Relaxed structures: Ge0.875Sn0.125/Si on Si0.875Sn0.125(001)

Each layer is strained to the substrate's lattice, and an alloy is one quasirandom cell.

A superlattice of the two layers (Ge43Si48Sn5), relaxed in r2SCAN:
96
Lattice="7.8758 0 0 0 7.8758 0 0 0 33.7264" pbc="T T T"
Ge 3.958 3.937 0.747
Ge 7.859 3.964 0.717
Ge 7.873 7.844 0.737
Ge 3.947 7.872 0.767
Ge 1.956 3.965 2.131
Ge 5.924 3.95 2.207
Ge 1.957 7.845 2.186
Ge 5.925 7.855 2.21
Ge 1.887 1.995 3.518
Ge 5.995 1.965 3.615
Ge 1.983 5.874 3.641
Ge 5.898 5.901 3.688
Ge 0.053 1.99 5.085
Sn 3.893 1.985 5.099
Ge 0.026 5.883 5.084
Ge 3.918 5.873 5.146
Ge 0.104 7.865 6.478
Ge 0.028 3.948 6.573
Ge 3.813 7.796 6.605
Ge 3.923 3.995 6.7
Sn 5.935 0.05 8.017
Ge 5.951 3.916 8.037
Ge 1.936 3.971 8.119
Ge 1.918 7.834 8.105
Ge 1.889 1.964 9.504
Ge 6.005 2.067 9.579
Ge 1.945 5.905 9.632
Sn 5.902 5.84 9.726
Ge 0.03 1.991 11.084
Sn 3.926 1.987 11.09
Ge 0.104 5.894 11.19
Ge 3.812 5.891 11.214
Ge 0.023 0.009 12.556
Ge 0.049 3.935 12.593
Ge 3.889 3.994 12.708
Ge 3.915 7.82 12.671
Ge 5.943 3.973 14.033
Ge 5.944 7.842 14.03
Ge 1.93 3.945 14.128
Ge 1.93 7.873 14.078
Ge 5.993 1.969 15.416
Ge 1.879 1.959 15.495
Ge 5.934 5.908 15.533
Ge 1.942 5.921 15.557
Sn 3.957 1.966 16.985
Ge 7.853 1.966 16.984
Ge 3.944 5.913 16.977
Ge 7.869 5.913 17.015
Si 7.865 0.004 18.392
Si 7.868 3.936 18.384
Si 3.943 4.033 18.453
Si 3.947 7.783 18.461
Si 1.954 3.955 19.74
Si 1.954 7.86 19.743
Si 5.921 3.959 19.752
Si 5.921 7.856 19.76
Si 1.972 1.97 21.063
Si 5.904 1.971 21.07
Si 1.944 5.907 21.096
Si 5.931 5.906 21.109
Si 0.002 1.97 22.405
Si 3.937 1.97 22.408
Si 3.935 5.906 22.41
Si 0.003 5.906 22.452
Si 3.937 0.001 23.746
Si 3.937 3.937 23.747
Si 0.002 0.009 23.759
Si 0.002 3.928 23.76
Si 1.972 0.003 25.088
Si 5.905 0.003 25.087
Si 1.972 3.934 25.088
Si 5.905 3.934 25.087
Si 1.973 1.969 26.423
Si 5.905 1.969 26.424
Si 1.97 5.906 26.42
Si 5.908 5.906 26.421
Si 0.003 1.969 27.756
Si 3.938 1.969 27.756
Si 0.002 5.905 27.757
Si 3.938 5.905 27.756
Si 0.004 0 29.091
Si 3.937 0.002 29.087
Si 0.003 3.936 29.094
Si 3.938 3.933 29.091
Si 1.973 0.001 30.428
Si 5.905 0.003 30.416
Si 1.974 3.933 30.431
Si 5.906 3.932 30.424
Si 5.9 5.91 31.742
Si 1.971 1.966 31.775
Si 5.909 1.962 31.763
Si 1.979 5.906 31.759
Si 3.946 1.962 33.102
Si 7.872 1.962 33.104
Si 3.949 5.909 33.097
Si 7.868 5.909 33.054
